Relaxed crystal structures

Gd6N (P-31m), relaxed in r2SCAN:
{"group": "P-31m", "cell": {"a": 6.3, "c": 5.967}, "sites": [["Gd", "6k", 0.3195, 0, 0.2337], ["N", "1a", 0, 0, 0]]}

Ti3In2N2 (P-3m1), relaxed in r2SCAN:
{"group": "P-3m1", "cell": {"a": 3.062, "c": 12.244}, "sites": [["Ti", "1a", 0, 0, 0], ["N", "2d", "1/3", "2/3", 0.1001], ["Ti", "2d", "2/3", "1/3", 0.1908], ["In", "2d", "1/3", "2/3", 0.3868]]}

Ga2Ti2V2N3 (P-3m1), relaxed in r2SCAN:
{"group": "P-3m1", "cell": {"a": 2.938, "c": 13.566}, "sites": [["N", "1a", 0, 0, 0], ["Ti", "2d", "1/3", "2/3", 0.0944], ["N", "2d", "2/3", "1/3", 0.1822], ["V", "2c", 0, 0, 0.26], ["Ga", "2d", "2/3", "1/3", 0.4183]]}

Nb2Bi2N (P-3m1), relaxed in r2SCAN:
{"group": "P-3m1", "cell": {"a": 3.388, "c": 10.672}, "sites": [["N", "1a", 0, 0, 0], ["Nb", "2d", "1/3", "2/3", 0.0928], ["Bi", "2d", "2/3", "1/3", 0.3165]]}

In2Hf2Nb2N3 (R-3m), relaxed in r2SCAN:
{"group": "R-3m", "cell": {"a": 3.201, "c": 45.292}, "sites": [["In", "6c", 0, 0, 0.4689], ["Hf", "6c", 0, 0, 0.303], ["Nb", "6c", 0, 0, 0.0833], ["N", "3a", 0, 0, 0], ["N", "6c", 0, 0, 0.3894]]}
